Relaxed crystal structures

V7O8 (P-1), relaxed in r2SCAN+U:
{"group": "P-1", "cell": {"a": 5.097, "b": 5.28, "c": 6.098, "alpha": 91.03, "beta": 73.07, "gamma": 99.93}, "sites": [["V", "2i", 0.4943, 0.2356, 0.1195], ["V", "2i", -0.0093, 0.5016, 0.2453], ["V", "2i", 0.5271, 0.7483, 0.367], ["V", "1b", 0, 0, 0.5], ["O", "2i", 0.7269, 0.134, 0.3374], ["O", "2i", 0.2705, 0.8546, 0.2086], ["O", "2i", 0.2567, 0.3945, 0.9379], ["O", "2i", 0.2464, 0.382, 0.4337]]}
